Relaxed surfaces of SrCoGe (I41md)

Miller indices refer to the conventional cell with roughly a = 4.2 Å, c = 14.0 Å. A slab's termination, or an adsorbate's site, needn't be the most stable one. Unless it was free, the lattice is the bulk crystal's, which may come from another functional.

A (105) slab (20 Co, 20 Ge and 20 Sr atoms), relaxed in r2SCAN with the first 18 atoms held:
60
Lattice="8.8645 0 0 -2.1754 13.0531 0 0 0 25.7643" pbc="T T F"
Ge 0.094 10.467 10.975
Ge 4.526 10.467 10.975
Co 2.367 6.15 12.426
Co 6.799 6.15 12.426
Sr 0.033 3.597 12.526
Sr 4.465 3.597 12.526
Ge 2.269 1.112 12.758
Ge 6.701 1.112 12.758
Sr 2.299 9.212 13.101
Sr 6.732 9.212 13.101
Co 0.087 11.668 13.062
Co 4.519 11.668 13.062
Ge 0.092 6.717 13.338
Ge 4.525 6.717 13.338
Co 2.366 2.4 14.789
Co 6.798 2.4 14.789
Sr -2.144 12.9 14.889
Sr 2.288 12.9 14.889
Co 0.12 0.701 7.758
Co 4.553 0.701 7.758
Sr 0.073 10.948 7.818
Sr 4.506 10.949 7.818
Ge 2.299 8.598 8.238
Ge 6.731 8.598 8.236
Sr 0.08 3.699 8.295
Sr 4.512 3.7 8.293
Ge 2.322 1.18 8.455
Ge 6.754 1.181 8.457
Co 2.29 6.215 8.529
Co 6.722 6.215 8.528
Co 2.326 9.973 10.082
Co 6.758 9.972 10.082
Sr 0.073 7.309 10.239
Sr 4.505 7.308 10.239
Ge 2.305 4.772 10.417
Ge 6.737 4.772 10.416
Co 2.28 2.278 10.637
Co 6.713 2.279 10.638
Sr -2.105 13.009 10.699
Sr 2.327 13.009 10.699
Ge 0.086 10.464 15.198
Ge 4.519 10.464 15.198
Co 0.115 8.067 15.293
Co 4.548 8.066 15.293
Sr 2.285 5.48 15.454
Sr 6.718 5.48 15.456
Ge 0.102 2.94 15.746
Ge 4.536 2.939 15.744
Ge 0.081 6.822 17.204
Ge 4.512 6.822 17.205
Co 0.09 11.752 17.277
Co 4.521 11.754 17.277
Sr 2.3 9.151 17.366
Sr 6.732 9.15 17.368
Co 0.116 4.517 17.472
Co 4.538 4.516 17.471
Sr 2.297 1.764 17.87
Sr 6.73 1.768 17.873
Ge 2.312 12.235 17.928
Ge 6.744 12.234 17.928
